Relaxed surfaces of ZnSiAs2 (I-42d)

Miller indices refer to the conventional cell with roughly a = 5.6 Å, c = 10.9 Å. A slab's termination, or an adsorbate's site, needn't be the most stable one. Unless it was free, the lattice is the bulk crystal's, which may come from another functional.

A (110) slab with H added as an adsorbate (8 As, 1 H, 4 Si and 4 Zn atoms, net moment 1 μB), relaxed in r2SCAN+rVV10 with the first 8 atoms held:
17
Lattice="6.7278 0 0 -2.0896 6.3951 0 0 0 19.9619" pbc="T T F"
As -1.026 5.532 5.354
As 3.453 2.529 5.659
Zn 3.102 0.128 6.184
Si 5.528 3.472 6.246
Zn -1.953 6.194 7.588
As 0.189 2.295 7.707
Si 2.415 3.134 7.681
As 2.439 5.498 7.829
As 3.495 2.285 9.635
As -0.845 5.511 9.679
Zn -0.899 3.066 9.821
Si 1.388 6.294 9.815
Zn 2.241 3.447 11.357
Si -2.016 6.286 11.58
As 0.231 2.206 11.77
As 2.404 5.782 11.881
H -1.378 5.63 12.757

A (110) slab with H added as an adsorbate (8 As, 1 H, 4 Si and 4 Zn atoms, net moment 1 μB), relaxed in r2SCAN+rVV10 with the first 8 atoms held:
17
Lattice="6.7278 0 0 -2.0896 6.3951 0 0 0 19.9619" pbc="T T F"
As -1.026 5.532 5.354
As 3.453 2.529 5.659
Zn 3.102 0.128 6.184
Si 5.528 3.472 6.246
Zn -1.953 6.194 7.588
As 0.189 2.295 7.707
Si 2.415 3.134 7.681
As 2.439 5.498 7.829
As 3.489 2.293 9.642
As -0.868 5.537 9.713
Zn -0.941 3.094 9.756
Si 1.38 6.308 9.806
Zn 2.214 3.413 11.35
Si 4.663 6.241 11.619
As 0.198 2.176 11.724
As 2.362 5.747 11.89
H -0.655 2.54 12.912

A (110) slab (8 As, 4 Si and 4 Zn atoms), relaxed in r2SCAN+rVV10 with the first 8 atoms held:
16
Lattice="6.7278 0 0 -2.0896 6.3951 0 0 0 19.9619" pbc="T T F"
As -1.026 5.532 5.354
As 3.453 2.529 5.659
Zn 3.102 0.128 6.184
Si 5.528 3.472 6.246
Zn -1.953 6.194 7.588
As 0.189 2.295 7.707
Si 2.415 3.134 7.681
As 2.439 5.498 7.829
As 3.483 2.302 9.634
As -0.855 5.49 9.754
Si 1.371 6.332 9.779
Zn -0.908 2.991 9.874
Si 6.576 0.272 11.213
Zn 2.059 3.326 11.284
As 2.411 5.728 11.801
As 0.017 2.333 12.105
